Relaxed crystal structures

SnGe3Se4 (Pm), relaxed in r2SCAN+rVV10:
{"group": "Pm", "cell": {"a": 11.082, "b": 3.876, "c": 4.57, "beta": 90.22}, "sites": [["Sn", "1a", 0.124, 0, 0.108], ["Ge", "1a", 0.6321, 0, 0.3775], ["Ge", "1b", 0.8815, 0.5, 0.8824], ["Ge", "1b", 0.3893, 0.5, 0.6267], ["Se", "1a", 0.8587, 0, 0.5152], ["Se", "1a", 0.37, 0, -0.0042], ["Se", "1b", 0.1629, 0.5, 0.5206], ["Se", "1b", 0.6586, 0.5, 0.0107]]}

Sn3GeSe4 (Pmc21), relaxed in r2SCAN+rVV10:
{"group": "Pmc2_1", "cell": {"a": 8.085, "b": 4.589, "c": 11.391}, "sites": [["Ge", "2a", 0, 0.8861, 0.124], ["Sn", "2b", 0.5, 0.8642, 0.1106], ["Sn", "4c", 0.2464, 0.3687, 0.3804], ["Se", "2a", 0, 0.7761, 0.3435], ["Se", "2b", 0.5, 0.7631, 0.3479], ["Se", "4c", 0.2407, 0.2537, 0.1401]]}

In3AlSe4 (I-42m), relaxed in r2SCAN+rVV10:
{"group": "I-42m", "cell": {"a": 8.06, "c": 6.519}, "sites": [["Al", "2a", 0, 0, 0], ["In", "2b", 0, 0, 0.5], ["In", "4c", 0, 0.5, 0], ["Se", "8i", 0.1673, 0.1673, 0.2274]]}

Na3BiSe4 (I-43m), relaxed in r2SCAN+rVV10:
{"group": "I-43m", "cell": {"a": 7.456}, "sites": [["Na", "6b", 0, 0.5, 0.5], ["Bi", "2a", 0, 0, 0], ["Se", "8c", 0.201, 0.201, 0.201]]}

Sn3SiSe4 (Pmc21), relaxed in r2SCAN+rVV10:
{"group": "Pmc2_1", "cell": {"a": 7.978, "b": 4.63, "c": 11.22}, "sites": [["Si", "2a", 0, 0.8981, 0.128], ["Sn", "2b", 0.5, 0.8599, 0.1145], ["Sn", "4c", 0.242, 0.3744, 0.3906], ["Se", "2a", 0, 0.7846, 0.3407], ["Se", "2b", 0.5, 0.7634, 0.3533], ["Se", "4c", 0.2343, 0.2423, 0.1426]]}

Sn3GeSe4 (P21), no spin, relaxed in r2SCAN+rVV10:
{"group": "P2_1", "cell": {"a": 8.089, "b": 4.582, "c": 11.4, "beta": 90}, "sites": [["Ge", "2a", 0.8767, 0.888, 0.881], ["Sn", "2a", 0.3745, 0.8663, 0.8649], ["Sn", "2a", 0.8776, 0.1353, 0.3645], ["Sn", "2a", 0.3726, 0.1328, 0.3649], ["Se", "2a", 0.8843, 0.7603, 0.1001], ["Se", "2a", 0.3649, 0.7509, 0.1024], ["Se", "2a", 0.8751, 0.2286, 0.6038], ["Se", "2a", 0.3749, 0.234, 0.6045]]}

Sn3GeSe4 (Pmc21), no spin, relaxed in r2SCAN+rVV10:
{"group": "Pmc2_1", "cell": {"a": 4.045, "b": 9.145, "c": 11.411}, "sites": [["Ge", "2a", 0, 0.4389, 0.122], ["Sn", "2a", 0, 0.933, 0.1058], ["Sn", "2b", 0.5, 0.1845, 0.371], ["Sn", "2b", 0.5, 0.6805, 0.3802], ["Se", "2a", 0, 0.3868, 0.3404], ["Se", "2a", 0, 0.8819, 0.3431], ["Se", "2b", 0.5, 0.6188, 0.1384], ["Se", "2b", 0.5, 0.1348, 0.133]]}

Sn3GeSe4 (Pmc21), relaxed in r2SCAN+rVV10:
{"group": "Pmc2_1", "cell": {"a": 4.046, "b": 9.135, "c": 11.409}, "sites": [["Ge", "2a", 0, 0.437, 0.122], ["Sn", "2a", 0, 0.9321, 0.1058], ["Sn", "2b", 0.5, 0.1835, 0.3707], ["Sn", "2b", 0.5, 0.6795, 0.3797], ["Se", "2a", 0, 0.3859, 0.3405], ["Se", "2a", 0, 0.8811, 0.3431], ["Se", "2b", 0.5, 0.6174, 0.1381], ["Se", "2b", 0.5, 0.1341, 0.1328]]}

Sn3GeSe4 (Pmc21), relaxed in HSEsol:
{"group": "Pmc2_1", "cell": {"a": 4.023, "b": 8.928, "c": 11.257}, "sites": [["Ge", "2a", 0, 0.4348, 0.122], ["Sn", "2a", 0, 0.9316, 0.1065], ["Sn", "2b", 0.5, 0.1813, 0.3731], ["Sn", "2b", 0.5, 0.6772, 0.3814], ["Se", "2a", 0, 0.3873, 0.3425], ["Se", "2a", 0, 0.8831, 0.3454], ["Se", "2b", 0.5, 0.6186, 0.138], ["Se", "2b", 0.5, 0.1373, 0.1331]]}

Sn3GeSe4 (Pm), relaxed in r2SCAN+rVV10:
{"group": "Pm", "cell": {"a": 11.421, "b": 4.048, "c": 9.137, "beta": 90.01}, "sites": [["Ge", "1a", 0.128, 0, 0.44], ["Ge", "1b", 0.3615, 0.5, 0.6886], ["Sn", "1a", 0.1057, 0, 0.9384], ["Sn", "1b", 0.3758, 0.5, 0.188], ["Sn", "1a", 0.6057, 0, 0.5733], ["Sn", "1a", 0.6104, 0, 0.0715], ["Sn", "1b", 0.874, 0.5, 0.8194], ["Sn", "1b", 0.8793, 0.5, 0.325], ["Se", "1a", 0.3464, 0, 0.3906], ["Se", "1a", 0.3425, 0, 0.8679], ["Se", "1b", 0.1439, 0.5, 0.6214], ["Se", "1b", 0.1381, 0.5, 0.1386], ["Se", "1a", 0.8461, 0, 0.6181], ["Se", "1a", 0.8477, 0, 0.1215], ["Se", "1b", 0.6382, 0.5, 0.3702], ["Se", "1b", 0.6369, 0.5, 0.8694]]}
